Relaxed structures: Tl2ZnSiTe4

One point defect at a time was put into Tl2ZnSiTe4: Zn vacancy; Te vacancy; Tl vacancy. The perfect cell has 32 atoms. Its lattice was held, and the atoms relaxed.

Tl2ZnSiTe4 (I-42m), relaxed in r2SCAN (our DFT code):
{"group": "I-42m", "cell": {"a": 8.573, "c": 6.825}, "sites": [["Si", "2b", 0, 0, 0.5], ["Te", "8i", 0.1634, 0.1634, 0.2662], ["Tl", "4c", 0, 0.5, 0], ["Zn", "2a", 0, 0, 0]]}

Tl2ZnSiTe4 (I-42m), relaxed in PBEsol (our DFT code):
{"group": "I-42m", "cell": {"a": 8.337, "c": 6.696}, "sites": [["Si", "2b", 0, 0, 0.5], ["Te", "8i", 0.1696, 0.1696, 0.2642], ["Tl", "4c", 0, 0.5, 0], ["Zn", "2a", 0, 0, 0]]}

Tl2ZnSiTe4 (I-42m), relaxed in r2SCAN+SOC (our DFT code):
{"group": "I-42m", "cell": {"a": 8.559, "c": 6.819}, "sites": [["Si", "2b", 0, 0, 0.5], ["Te", "8i", 0.1639, 0.1639, 0.2662], ["Tl", "4c", 0, 0.5, 0], ["Zn", "2a", 0, 0, 0]]}

Tl2ZnSiTe4 (I-42m), relaxed in LDA (CP2K):
{"group": "I-42m", "cell": {"a": 8.29, "c": 6.655}, "sites": [["Si", "2b", 0, 0, 0.5], ["Te", "8i", 0.1699, 0.1699, 0.2636], ["Tl", "4c", 0, 0.5, 0], ["Zn", "2a", 0, 0, 0]]}

A neutral Zn vacancy in Tl2ZnSiTe4 (I-42m), 32-atom cell, relaxed in r2SCAN (our DFT code):
{"group": "I-4m2", "cell": {"a": 12.124, "c": 13.65}, "sites": [["Si", "4e", 0, 0, 0.2509], ["Si", "4f", 0, 0.5, 0.0012], ["Te", "8i", 0, 0.1641, 0.3679], ["Te", "8i", 0, 0.1681, 0.857], ["Te", "8i", 0, 0.3363, 0.1186], ["Te", "8i", 0, 0.3367, 0.6163], ["Tl", "8g", 0.2338, 0.2338, 0], ["Tl", "8h", 0.2465, 0.2535, 0.75], ["Zn", "2b", 0, 0, 0.5], ["Zn", "2c", 0, 0.5, 0.25], ["Zn", "2d", 0, 0.5, 0.75]]}

A neutral Zn vacancy in Tl2ZnSiTe4 (I-42m), 32-atom cell, relaxed in PBEsol (our DFT code):
{"group": "I-4m2", "cell": {"a": 11.791, "c": 13.393}, "sites": [["Si", "4e", 0, 0, 0.248], ["Si", "4f", 0, 0.5, 0.0019], ["Te", "8i", 0, 0.1698, 0.3681], ["Te", "8i", 0, 0.176, 0.8581], ["Te", "8i", 0, 0.3297, 0.1201], ["Te", "8i", 0, 0.3306, 0.6178], ["Tl", "8g", 0.2386, 0.2386, 0], ["Tl", "8h", 0.2475, 0.2525, 0.75], ["Zn", "2b", 0, 0, 0.5], ["Zn", "2c", 0, 0.5, 0.25], ["Zn", "2d", 0, 0.5, 0.75]]}

A neutral Zn vacancy in Tl2ZnSiTe4 (I-42m), 32-atom cell, relaxed in r2SCAN+SOC (our DFT code):
{"group": "I-4m2", "cell": {"a": 12.104, "c": 13.637}, "sites": [["Si", "4e", 0, 0, 0.2496], ["Si", "4f", 0, 0.5, 0.001], ["Te", "8i", 0, 0.164, 0.367], ["Te", "8i", 0, 0.1705, 0.8568], ["Te", "8i", 0, 0.3361, 0.1189], ["Te", "8i", 0, 0.3363, 0.6164], ["Tl", "8g", 0.2269, 0.2269, 0], ["Tl", "8h", 0.2448, 0.2552, 0.75], ["Zn", "2b", 0, 0, 0.5], ["Zn", "2c", 0, 0.5, 0.25], ["Zn", "2d", 0, 0.5, 0.75]]}

A neutral Zn vacancy in Tl2ZnSiTe4 (I-42m), 32-atom cell, relaxed in LDA (CP2K):
{"group": "I-4m2", "cell": {"a": 11.724, "c": 13.311}, "sites": [["Si", "4e", 0, 0, 0.2469], ["Si", "4f", 0, 0.5, 0.0018], ["Te", "8i", 0, 0.1698, 0.368], ["Te", "8i", 0, 0.1759, 0.8598], ["Te", "8i", 0, 0.3293, 0.1203], ["Te", "8i", 0, 0.3303, 0.6181], ["Tl", "8g", 0.2389, 0.2389, 0], ["Tl", "8h", 0.247, 0.253, 0.75], ["Zn", "2b", 0, 0, 0.5], ["Zn", "2c", 0, 0.5, 0.25], ["Zn", "2d", 0, 0.5, 0.75]]}

A neutral Te vacancy in Tl2ZnSiTe4 (I-42m), 32-atom cell, relaxed in r2SCAN (our DFT code):
31
Lattice="0 -8.5728 6.8248 -8.5728 0 6.8248 -8.5728 0 -6.8248" pbc="T T T"
Tl -8.447 -4.108 -3.359
Te -9.868 -1.295 -2.043
Te -5.678 -2.868 -1.631
Tl -8.646 -4.562 0.005
Tl -13.134 -0.073 0.005
Zn -0.014 -0.014 0.012
Zn -9.377 -0.804 0.426
Te -2.884 -2.884 1.534
Te -11.411 -2.838 1.546
Te -5.689 -5.689 1.563
Te -9.96 -7.153 1.776
Te -7.24 -1.473 1.845
Te -15.726 -1.388 1.776
Tl -4.264 -8.528 3.442
Zn -12.84 -4.267 3.403
Tl -8.528 -4.264 3.442
Zn -4.261 -4.261 3.353
Si -8.588 -0.016 3.427
Tl -12.68 -8.447 3.465
Si -8.215 -8.215 3.5
Te -15.752 -7.179 4.986
Te -10 -1.428 5.009
Te -11.441 -5.678 5.194
Te -2.872 -5.659 5.157
Te -5.659 -2.872 5.157
Si -12.866 -4.294 6.777
Si -4.249 -4.249 6.76
Tl -4.122 -8.547 6.891
Tl -8.547 -4.122 6.891
Te -5.63 -5.63 8.371
Te -10.046 -7.24 8.67

A neutral Te vacancy in Tl2ZnSiTe4 (I-42m), 32-atom cell, relaxed in PBEsol (our DFT code):
31
Lattice="0 -8.3375 6.6964 -8.3375 0 6.6964 -8.3375 0 -6.6964" pbc="T T T"
Zn -8.341 -0.004 -6.687
Tl -8.262 -4.072 -3.343
Te -9.617 -1.279 -2.018
Te -5.589 -2.746 -1.594
Si -12.456 -4.119 -0.061
Tl -8.376 -4.314 -0.008
Tl -12.652 -0.039 -0.008
Zn -9.168 -0.831 0.467
Te -2.75 -2.75 1.524
Te -5.59 -5.59 1.557
Te -11.057 -2.72 1.583
Te -9.737 -6.907 1.731
Te -15.245 -1.4 1.731
Te -6.965 -1.464 1.803
Zn -4.146 -4.146 3.297
Tl -12.41 -8.262 3.354
Tl -4.209 -8.293 3.378
Si -7.962 -7.962 3.411
Zn -12.515 -4.177 3.376
Tl -8.293 -4.209 3.378
Te -15.254 -6.916 4.919
Te -9.768 -1.43 4.919
Te -11.084 -5.589 5.103
Te -2.724 -5.54 5.05
Te -5.54 -2.724 5.05
Tl -4.032 -8.302 6.728
Si -12.514 -4.176 6.664
Tl -8.302 -4.032 6.728
Te -5.518 -5.518 8.23
Te -9.802 -6.965 8.499
Si -8.335 -8.335 10.062

A neutral Te vacancy in Tl2ZnSiTe4 (I-42m), 32-atom cell, relaxed in r2SCAN+SOC (our DFT code):
31
Lattice="0 -8.5588 6.8186 -8.5588 0 6.8186 -8.5588 0 -6.8186" pbc="T T T"
Tl -8.399 -4.065 -3.304
Te -9.849 -1.29 -2.064
Te -5.663 -2.848 -1.645
Tl -8.656 -4.613 0.036
Tl -13.172 -0.097 0.036
Zn -0.029 -0.029 -0.001
Zn -9.42 -0.861 0.435
Te -2.874 -2.874 1.515
Te -11.389 -2.83 1.524
Te -5.682 -5.682 1.557
Te -9.951 -7.144 1.765
Te -7.232 -1.477 1.822
Te -15.703 -1.393 1.765
Zn -4.243 -4.243 3.338
Zn -12.813 -4.254 3.393
Si -8.573 -0.014 3.408
Tl -4.202 -8.451 3.462
Tl -12.624 -8.399 3.514
Si -8.189 -8.189 3.487
Tl -8.451 -4.202 3.462
Te -15.727 -7.168 4.977
Te -9.991 -1.432 4.985
Te -2.86 -5.652 5.137
Te -5.652 -2.86 5.137
Te -11.407 -5.663 5.174
Si -4.245 -4.245 6.737
Si -12.849 -4.29 6.756
Tl -4.155 -8.556 6.929
Tl -8.556 -4.155 6.929
Te -5.62 -5.62 8.359
Te -10.036 -7.232 8.641

A neutral Te vacancy in Tl2ZnSiTe4 (I-42m), 32-atom cell, relaxed in LDA (CP2K):
31
Lattice="0 -8.2904 6.6555 -8.2904 0 6.6555 -8.2904 0 -6.6555" pbc="T T T"
Tl -8.213 -4.035 -3.307
Te -9.562 -1.271 -2.011
Te -5.56 -2.729 -1.594
Si -12.392 -4.102 -0.067
Tl -8.335 -4.307 0.003
Tl -12.598 -0.044 0.003
Zn -0.006 -0.006 0.009
Zn -9.127 -0.836 0.464
Te -2.732 -2.732 1.509
Te -5.559 -5.559 1.56
Te -10.997 -2.707 1.573
Te -9.682 -6.861 1.714
Te -15.152 -1.391 1.714
Te -6.922 -1.453 1.777
Tl -12.326 -8.213 3.348
Zn -12.447 -4.157 3.346
Zn -4.116 -4.116 3.277
Tl -4.163 -8.238 3.366
Si -7.904 -7.904 3.398
Tl -8.238 -4.163 3.366
Te -15.162 -6.871 4.893
Te -9.709 -1.419 4.887
Te -2.706 -5.513 5.013
Te -5.513 -2.706 5.013
Te -11.019 -5.56 5.061
Si -12.447 -4.157 6.619
Tl -4.04 -8.258 6.698
Tl -8.258 -4.04 6.698
Te -5.498 -5.498 8.174
Te -9.744 -6.922 8.433
Si -8.28 -8.28 9.996

A neutral Tl vacancy in Tl2ZnSiTe4 (I-42m), 32-atom cell, relaxed in r2SCAN (our DFT code):
{"group": "F222", "cell": {"a": 13.65, "b": 17.146, "c": 17.146}, "sites": [["Si", "8g", 0, 0, 0.2526], ["Si", "8h", 0.25, 0.25, 0.0001], ["Te", "16k", 0.115, 0.0831, 0.83], ["Te", "16k", 0.1188, 0.0808, 0.3329], ["Te", "16k", 0.1328, 0.1688, 0.5821], ["Te", "16k", 0.1334, 0.1686, 0.0821], ["Tl", "4a", 0, 0, 0], ["Tl", "4b", 0, 0, 0.5], ["Tl", "4d", 0.25, 0.25, 0.75], ["Tl", "8e", 0.2496, 0, 0], ["Tl", "8j", 0.0309, 0.25, 0.25], ["Zn", "8f", 0, 0.2482, 0], ["Zn", "8i", 0.25, 0.0008, 0.75]]}

A neutral Tl vacancy in Tl2ZnSiTe4 (I-42m), 32-atom cell, relaxed in PBEsol (our DFT code):
{"group": "F222", "cell": {"a": 13.393, "b": 16.675, "c": 16.675}, "sites": [["Si", "8g", 0, 0, 0.2527], ["Si", "8h", 0.25, 0.25, 0.0003], ["Te", "16k", 0.1161, 0.0863, 0.8331], ["Te", "16k", 0.1199, 0.0843, 0.3357], ["Te", "16k", 0.1314, 0.1659, 0.5854], ["Te", "16k", 0.1326, 0.1655, 0.0855], ["Tl", "4a", 0, 0, 0], ["Tl", "4b", 0, 0, 0.5], ["Tl", "4d", 0.25, 0.25, 0.75], ["Tl", "8e", 0.2494, 0, 0], ["Tl", "8j", 0.0254, 0.25, 0.25], ["Zn", "8f", 0, 0.2478, 0], ["Zn", "8i", 0.25, 0.0005, 0.75]]}

A neutral Tl vacancy in Tl2ZnSiTe4 (I-42m), 32-atom cell, relaxed in r2SCAN+SOC (our DFT code):
{"group": "F222", "cell": {"a": 13.637, "b": 17.118, "c": 17.118}, "sites": [["Si", "8g", 0, 0, 0.2524], ["Si", "8h", 0.25, 0.25, 0.0003], ["Te", "16k", 0.1154, 0.0833, 0.8303], ["Te", "16k", 0.1187, 0.0812, 0.3331], ["Te", "16k", 0.133, 0.1685, 0.5823], ["Te", "16k", 0.1331, 0.1684, 0.0825], ["Tl", "4a", 0, 0, 0], ["Tl", "4b", 0, 0, 0.5], ["Tl", "4d", 0.25, 0.25, 0.75], ["Tl", "8e", 0.2495, 0, 0], ["Tl", "8j", 0.0312, 0.25, 0.25], ["Zn", "8f", 0, 0.2484, 0], ["Zn", "8i", 0.25, 0.0005, 0.75]]}

A neutral Tl vacancy in Tl2ZnSiTe4 (I-42m), 32-atom cell, relaxed in LDA (CP2K):
{"group": "F222", "cell": {"a": 13.311, "b": 16.581, "c": 16.581}, "sites": [["Si", "8g", 0, 0, 0.2527], ["Si", "8h", 0.25, 0.25, 0.0008], ["Te", "16k", 0.1167, 0.0862, 0.8333], ["Te", "16k", 0.12, 0.0849, 0.3358], ["Te", "16k", 0.1313, 0.1658, 0.5854], ["Te", "16k", 0.1321, 0.1653, 0.086], ["Tl", "4a", 0, 0, 0], ["Tl", "4b", 0, 0, 0.5], ["Tl", "4d", 0.25, 0.25, 0.75], ["Tl", "8e", 0.2494, 0, 0], ["Tl", "8j", 0.0253, 0.25, 0.25], ["Zn", "8f", 0, 0.2477, 0], ["Zn", "8i", 0.25, 0.0001, 0.25]]}
